Relaxed structures: R-3m Sb(01-15) on P21/c As2Se3(010)

5 cells of Sb(01-15) on 3 of As2Se3(010), with [5-501] along [201]; the film is strained by +1.4% and −2.3% in the plane and −0.3% along its normal. The learned potential PET-MAD placed the film on the substrate, for up to three pairs of terminations. DFT then relaxed up to 6 Å on each side of the interface, with the rest of the substrate held and the rest of the film rigid, and the same atoms of each slab alone.

The strained slab of R-3m Sb(01-15) alone (Sb60), relaxed in r2SCAN+rVV10:
60
Lattice="-4.4156 12.1222 0 -12.9189 0 0 0 0 24" pbc="T T F"
Sb -2.379 0.406 6.931
Sb -5.847 2.832 6.93
Sb -9.314 5.256 6.932
Sb -12.781 7.683 6.93
Sb -16.245 10.106 6.93
Sb -5.144 0.146 7.643
Sb -8.611 2.57 7.643
Sb -12.079 4.996 7.644
Sb -15.546 7.418 7.643
Sb -6.091 9.842 7.643
Sb -11.805 1.703 8.728
Sb -2.352 4.127 8.728
Sb -5.819 6.551 8.728
Sb -9.286 8.976 8.728
Sb -12.753 11.4 8.728
Sb -1.635 1.465 9.516
Sb -5.101 3.888 9.516
Sb -8.568 6.314 9.516
Sb -12.035 8.737 9.515
Sb -15.502 11.163 9.516
Sb -4.743 0.718 10.498
Sb -8.21 3.143 10.498
Sb -11.676 5.567 10.499
Sb -15.143 7.992 10.498
Sb -5.691 10.416 10.498
Sb -7.523 0.434 11.237
Sb -10.99 2.859 11.237
Sb -14.456 5.284 11.237
Sb -5.005 7.708 11.237
Sb -8.471 10.133 11.238
Sb -1.102 2.212 12.708
Sb -4.569 4.636 12.708
Sb -8.036 7.061 12.708
Sb -11.503 9.485 12.708
Sb -14.97 11.91 12.708
Sb -3.878 1.938 13.49
Sb -7.345 4.363 13.49
Sb -10.812 6.787 13.49
Sb -14.279 9.212 13.49
Sb -4.827 11.636 13.49
Sb -7.002 1.174 14.514
Sb -10.468 3.598 14.514
Sb -13.935 6.023 14.514
Sb -4.483 8.447 14.514
Sb -7.95 10.871 14.514
Sb -9.769 0.907 15.256
Sb -13.236 3.331 15.256
Sb -3.784 5.756 15.256
Sb -7.251 8.18 15.256
Sb -10.718 10.604 15.256
Sb -0.03 0.059 16.364
Sb -3.497 2.483 16.364
Sb -6.963 4.908 16.364
Sb -10.43 7.332 16.364
Sb -13.897 9.757 16.364
Sb -6.266 2.213 17.08
Sb -9.733 4.637 17.08
Sb -13.2 7.061 17.08
Sb -3.748 9.486 17.08
Sb -7.214 11.91 17.08
